Relaxed structures: LaScO3/Ba0.5Pb0.5HfO3 on LaScO3(001)

Each layer is strained to the substrate's lattice, and an alloy is one ordered cell. In a superlattice, the layers' middles were held while the interfaces relaxed.

Bulk Ba0.5Pb0.5HfO3, strained in its (001) plane, started from a⁻a⁻c⁺ tilts (Ba0.5Pb0.5HfO3), relaxed in r2SCAN:
{"group": "P2_1/m", "cell": {"a": 5.733, "b": 8.452, "c": 5.733, "beta": 90.0}, "sites": [["Ba", "2e", 0.4911, 0.25, 0.0089], ["Hf", "2a", 0, 0, 0], ["Hf", "2d", 0.5, 0, 0.5], ["O", "2e", 0.0196, 0.75, 0.0366], ["O", "2e", 0.4633, 0.75, 0.4806], ["O", "4f", 0.2164, 0.0242, 0.2836], ["O", "4f", 0.2844, 0.0001, 0.7844], ["Pb", "2e", 0.0197, 0.75, 0.4802]]}
